Relaxed structures from a DFT study of AlCl adsorbed on Al/Ni-terminated NiAl(110)

They can include metastable forms and reference structures, such as a clean host or a free molecule. Learned potentials proposed many of the starting structures, and made any amorphous part.

A slab (Al33ClNi32), relaxed in rev-vdW-DF2 with the first 32 atoms held:
66
Lattice="9.9787 0 0 -3.3262 9.408 0 0 0 25" pbc="T T F"
Ni 0 0 6
Al 2.495 0 6
Ni 4.989 0 6
Al 7.484 0 6
Al -0.832 2.352 6
Ni 1.663 2.352 6
Al 4.158 2.352 6
Ni 6.652 2.352 6
Ni -1.663 4.704 6
Al 0.832 4.704 6
Ni 3.326 4.704 6
Al 5.821 4.704 6
Al -2.495 7.056 6
Ni 0 7.056 6
Al 2.495 7.056 6
Ni 4.989 7.056 6
Al 0.832 1.176 8.037
Ni 3.326 1.176 8.037
Al 5.821 1.176 8.037
Ni 8.316 1.176 8.037
Ni 0 3.528 8.037
Al 2.495 3.528 8.037
Ni 4.989 3.528 8.037
Al 7.484 3.528 8.037
Al -0.832 5.88 8.037
Ni 1.663 5.88 8.037
Al 4.158 5.88 8.037
Ni 6.653 5.88 8.037
Ni -1.663 8.232 8.037
Al 0.832 8.232 8.037
Ni 3.326 8.232 8.037
Al 5.821 8.232 8.037
Ni 0.007 0.003 10.038
Ni 4.978 0.012 10.045
Ni 1.675 2.347 10.044
Al -0.833 2.353 10.047
Ni 6.637 2.358 10.045
Ni 3.335 4.694 10.044
Ni 8.307 4.703 10.038
Ni 4.989 7.049 10.038
Ni -0.002 7.064 10.038
Al 2.494 7.057 10.047
Al 4.157 2.353 10.058
Al 0.822 4.71 10.053
Al 5.821 4.707 10.07
Al 7.483 7.057 10.069
Al -0.834 9.407 10.07
Al 4.165 9.403 10.053
Ni 3.336 1.191 12.049
Ni 8.351 1.179 11.971
Ni -0.036 3.528 11.971
Ni 4.978 3.513 12.048
Ni 1.651 5.914 11.971
Ni 6.653 5.883 11.995
Ni -1.666 8.231 11.995
Ni 3.335 8.198 11.971
Al 5.895 1.123 12.116
Al 2.42 3.581 12.112
Al 0.844 1.184 12.181
Al 7.471 3.523 12.18
Al -0.839 5.886 12.172
Al 4.155 5.866 12.181
Al 0.832 8.246 12.18
Al 5.826 8.228 12.171
Al 4.158 2.352 13.917
Cl 4.157 2.343 16.018

A slab (Al33ClNi32), relaxed in rev-vdW-DF2 with the first 32 atoms held:
66
Lattice="9.9787 0 0 -3.3262 9.408 0 0 0 25" pbc="T T F"
Ni 0 0 6
Al 2.495 0 6
Ni 4.989 0 6
Al 7.484 0 6
Al -0.832 2.352 6
Ni 1.663 2.352 6
Al 4.158 2.352 6
Ni 6.652 2.352 6
Ni -1.663 4.704 6
Al 0.832 4.704 6
Ni 3.326 4.704 6
Al 5.821 4.704 6
Al -2.495 7.056 6
Ni 0 7.056 6
Al 2.495 7.056 6
Ni 4.989 7.056 6
Al 0.832 1.176 8.037
Ni 3.326 1.176 8.037
Al 5.821 1.176 8.037
Ni 8.316 1.176 8.037
Ni 0 3.528 8.037
Al 2.495 3.528 8.037
Ni 4.989 3.528 8.037
Al 7.484 3.528 8.037
Al -0.832 5.88 8.037
Ni 1.663 5.88 8.037
Al 4.158 5.88 8.037
Ni 6.653 5.88 8.037
Ni -1.663 8.232 8.037
Al 0.832 8.232 8.037
Ni 3.326 8.232 8.037
Al 5.821 8.232 8.037
Ni 4.988 0.008 10.038
Al 7.484 0 10.047
Ni 1.671 2.354 10.038
Ni 6.643 2.363 10.045
Al 0.832 4.704 10.047
Ni 3.34 4.699 10.045
Ni 8.302 4.71 10.045
Ni 4.999 7.045 10.045
Ni -0.007 7.054 10.038
Ni 6.653 9.4 10.038
Al 2.495 0 10.069
Al -0.823 2.346 10.053
Al 4.156 2.35 10.07
Al 5.821 4.704 10.058
Al -2.493 7.058 10.07
Al 2.486 7.062 10.053
Ni 8.326 1.142 11.971
Ni 3.325 1.174 11.995
Ni 0.036 3.53 11.971
Ni 5 3.543 12.048
Ni 1.627 5.878 11.971
Ni 6.642 5.865 12.047
Ni -1.662 8.234 11.995
Ni 3.316 8.267 11.971
Al 7.558 3.475 12.114
Al 4.083 5.933 12.114
Al 0.838 1.171 12.172
Al 5.822 1.191 12.18
Al 2.508 3.535 12.18
Al -0.845 5.874 12.18
Al 0.825 8.237 12.172
Al 5.819 8.218 12.18
Al 5.821 4.705 13.917
Cl 5.819 4.706 16.019
